Relaxed structures from a DFT study of OH adsorbed on bare Ir(111)

They can include metastable forms and reference structures, such as a clean host or a free molecule. Learned potentials proposed many of the starting structures, and made any amorphous part.

A slab (HIr64O), relaxed in r2SCAN+rVV10 with the first 32 atoms held:
66
Lattice="10.8437 0 0 -5.4218 9.3909 0 0 0 24" pbc="T T F"
Ir 0 1.565 5
Ir 2.711 1.565 5
Ir 5.422 1.565 5
Ir 8.133 1.565 5
Ir -1.355 3.913 5
Ir 1.355 3.913 5
Ir 4.066 3.913 5
Ir 6.777 3.913 5
Ir -2.711 6.261 5
Ir 0 6.261 5
Ir 2.711 6.261 5
Ir 5.422 6.261 5
Ir -4.066 8.608 5
Ir -1.355 8.608 5
Ir 1.355 8.608 5
Ir 4.066 8.608 5
Ir 1.355 0.783 7.213
Ir 4.066 0.783 7.213
Ir 6.777 0.783 7.213
Ir 9.488 0.783 7.213
Ir 0 3.13 7.213
Ir 2.711 3.13 7.213
Ir 5.422 3.13 7.213
Ir 8.133 3.13 7.213
Ir -1.355 5.478 7.213
Ir 1.355 5.478 7.213
Ir 4.066 5.478 7.213
Ir 6.777 5.478 7.213
Ir -2.711 7.826 7.213
Ir 0 7.826 7.213
Ir 2.711 7.826 7.213
Ir 5.422 7.826 7.213
Ir -1.351 2.34 9.386
Ir 1.359 2.345 9.387
Ir 4.071 2.343 9.391
Ir 6.782 2.341 9.392
Ir -2.705 4.692 9.389
Ir 0.009 4.696 9.386
Ir 2.713 4.696 9.387
Ir 5.427 4.694 9.389
Ir -4.062 7.039 9.389
Ir -1.347 7.042 9.392
Ir 4.069 7.042 9.393
Ir 1.36 7.065 9.428
Ir -5.421 9.389 9.388
Ir -2.704 9.389 9.391
Ir 0.012 9.384 9.415
Ir 2.695 9.377 9.427
Ir 0.005 1.565 11.562
Ir 2.713 1.564 11.563
Ir 5.415 1.589 11.558
Ir 8.143 1.587 11.558
Ir -1.348 3.908 11.565
Ir 1.358 3.909 11.562
Ir 4.07 3.909 11.562
Ir 6.784 3.913 11.562
Ir -0.014 6.24 11.558
Ir 2.735 6.232 11.561
Ir -2.707 6.255 11.562
Ir 5.428 6.257 11.566
Ir -4.062 8.607 11.562
Ir -1.379 8.602 11.558
Ir 1.375 8.596 11.648
Ir 4.103 8.602 11.561
O 1.261 8.655 13.604
H 2.031 8.206 13.978

A slab (HIr64O), relaxed in rev-vdW-DF2 with the first 32 atoms held:
66
Lattice="10.9141 0 0 -5.4571 9.4519 0 0 0 24.156" pbc="T T F"
Ir 0 1.575 5.033
Ir 2.729 1.575 5.033
Ir 5.457 1.575 5.033
Ir 8.186 1.575 5.033
Ir -1.364 3.938 5.033
Ir 1.364 3.938 5.033
Ir 4.092 3.938 5.033
Ir 6.821 3.938 5.033
Ir -2.729 6.302 5.033
Ir 0 6.302 5.033
Ir 2.729 6.302 5.033
Ir 5.457 6.302 5.033
Ir -4.092 8.664 5.033
Ir -1.364 8.664 5.033
Ir 1.364 8.664 5.033
Ir 4.092 8.664 5.033
Ir 1.364 0.788 7.26
Ir 4.092 0.788 7.26
Ir 6.821 0.788 7.26
Ir 9.55 0.788 7.26
Ir 0 3.15 7.26
Ir 2.729 3.15 7.26
Ir 5.457 3.15 7.26
Ir 8.186 3.15 7.26
Ir -1.364 5.514 7.26
Ir 1.364 5.514 7.26
Ir 4.092 5.514 7.26
Ir 6.821 5.514 7.26
Ir -2.729 7.877 7.26
Ir 0 7.877 7.26
Ir 2.729 7.877 7.26
Ir 5.457 7.877 7.26
Ir 2.728 0 9.437
Ir 10.909 0.003 9.446
Ir 1.36 2.366 9.446
Ir 4.096 2.361 9.45
Ir 2.732 4.721 9.448
Ir 5.463 4.722 9.449
Ir -4.089 7.088 9.45
Ir 1.37 7.086 9.449
Ir 4.099 7.089 9.448
Ir 6.822 2.359 9.456
Ir 9.548 2.364 9.454
Ir -2.724 4.728 9.456
Ir 0.003 4.753 9.492
Ir -1.354 7.086 9.462
Ir 0.008 9.445 9.463
Ir 2.707 9.436 9.492
Ir -0.002 1.577 11.636
Ir 2.72 1.581 11.635
Ir 5.454 1.586 11.643
Ir 8.183 1.575 11.642
Ir -1.365 3.941 11.642
Ir 1.373 3.923 11.64
Ir 4.101 3.926 11.638
Ir 6.829 3.934 11.642
Ir -2.739 6.299 11.643
Ir 2.79 6.266 11.615
Ir 5.472 6.301 11.638
Ir -4.102 8.669 11.635
Ir -1.429 8.702 11.608
Ir 4.111 8.665 11.639
Ir 0.026 6.296 11.695
Ir 1.382 8.644 11.695
O 0.68 7.484 13.366
H -0.087 7.927 13.791

A slab (HIr64O), relaxed in vdW-DF2 with the first 32 atoms held:
66
Lattice="11.2731 0 0 -5.6365 9.7628 0 0 0 24.9504" pbc="T T F"
Ir 0 1.627 5.198
Ir 2.818 1.627 5.198
Ir 5.637 1.627 5.198
Ir 8.455 1.627 5.198
Ir -1.409 4.068 5.198
Ir 1.409 4.068 5.198
Ir 4.227 4.068 5.198
Ir 7.045 4.068 5.198
Ir -2.818 6.509 5.198
Ir 0 6.509 5.198
Ir 2.818 6.509 5.198
Ir 5.637 6.509 5.198
Ir -4.227 8.949 5.198
Ir -1.409 8.949 5.198
Ir 1.409 8.949 5.198
Ir 4.227 8.949 5.198
Ir 1.409 0.814 7.499
Ir 4.227 0.814 7.499
Ir 7.045 0.814 7.499
Ir 9.864 0.814 7.499
Ir 0 3.254 7.499
Ir 2.818 3.254 7.499
Ir 5.637 3.254 7.499
Ir 8.455 3.254 7.499
Ir -1.409 5.695 7.499
Ir 1.409 5.695 7.499
Ir 4.227 5.695 7.499
Ir 7.045 5.695 7.499
Ir -2.818 8.136 7.499
Ir 0 8.136 7.499
Ir 2.818 8.136 7.499
Ir 5.637 8.136 7.499
Ir 2.814 0.003 9.739
Ir 11.259 0.007 9.749
Ir 1.396 2.449 9.749
Ir 4.225 2.441 9.754
Ir 7.041 2.438 9.762
Ir 9.856 2.446 9.757
Ir -2.818 4.887 9.762
Ir -0.003 4.922 9.812
Ir 2.817 4.879 9.753
Ir 5.64 4.88 9.754
Ir -4.229 7.324 9.754
Ir -1.402 7.323 9.772
Ir 1.412 7.32 9.753
Ir 4.229 7.324 9.753
Ir 2.781 9.745 9.812
Ir 0.002 9.756 9.772
Ir -0.007 1.631 12.015
Ir 2.803 1.637 12.015
Ir 5.627 1.643 12.025
Ir 8.447 1.632 12.024
Ir 1.416 4.049 12.02
Ir -1.417 4.073 12.024
Ir 4.233 4.053 12.019
Ir 7.051 4.065 12.023
Ir -2.837 6.509 12.025
Ir 2.895 6.465 11.993
Ir 5.653 6.511 12.019
Ir -4.243 8.957 12.015
Ir -1.496 8.999 11.988
Ir 4.247 8.953 12.02
Ir 0.027 6.494 12.089
Ir 1.436 8.933 12.089
O 0.721 7.719 13.798
H -0.023 8.149 14.26

A slab (HIr64O), relaxed in RPBE with the first 32 atoms held:
66
Lattice="10.9911 0 0 -5.4956 9.5186 0 0 0 24.3264" pbc="T T F"
Ir 0 1.586 5.068
Ir 2.748 1.586 5.068
Ir 5.496 1.586 5.068
Ir 8.244 1.586 5.068
Ir -1.373 3.966 5.068
Ir 1.373 3.966 5.068
Ir 4.121 3.966 5.068
Ir 6.869 3.966 5.068
Ir -2.748 6.346 5.068
Ir 0 6.346 5.068
Ir 2.748 6.346 5.068
Ir 5.496 6.346 5.068
Ir -4.121 8.725 5.068
Ir -1.373 8.725 5.068
Ir 1.373 8.725 5.068
Ir 4.121 8.725 5.068
Ir 1.373 0.794 7.311
Ir 4.121 0.794 7.311
Ir 6.869 0.794 7.311
Ir 9.617 0.794 7.311
Ir 0 3.173 7.311
Ir 2.748 3.173 7.311
Ir 5.496 3.173 7.311
Ir 8.244 3.173 7.311
Ir -1.373 5.553 7.311
Ir 1.373 5.553 7.311
Ir 4.121 5.553 7.311
Ir 6.869 5.553 7.311
Ir -2.748 7.932 7.311
Ir 0 7.932 7.311
Ir 2.748 7.932 7.311
Ir 5.496 7.932 7.311
Ir 2.748 0 9.5
Ir 10.986 0.003 9.509
Ir 1.369 2.383 9.509
Ir 4.125 2.377 9.513
Ir 6.87 2.375 9.52
Ir 9.615 2.381 9.518
Ir -2.743 4.761 9.52
Ir 2.752 4.754 9.512
Ir 5.503 4.755 9.513
Ir -4.118 7.137 9.513
Ir -1.363 7.136 9.526
Ir 1.379 7.136 9.513
Ir 4.128 7.139 9.512
Ir 0.008 9.511 9.526
Ir 0.003 4.788 9.559
Ir 2.724 9.502 9.559
Ir -0.002 1.588 11.715
Ir 2.739 1.592 11.714
Ir 5.493 1.597 11.722
Ir 8.24 1.587 11.721
Ir -1.376 3.969 11.721
Ir 1.383 3.95 11.718
Ir 4.13 3.953 11.716
Ir 6.878 3.962 11.721
Ir -2.758 6.343 11.721
Ir 2.813 6.308 11.691
Ir 5.512 6.345 11.716
Ir -4.131 8.73 11.713
Ir 4.14 8.726 11.717
Ir -1.442 8.765 11.685
Ir 0.029 6.342 11.778
Ir 1.392 8.702 11.778
O 0.693 7.532 13.485
H -0.08 7.978 13.884
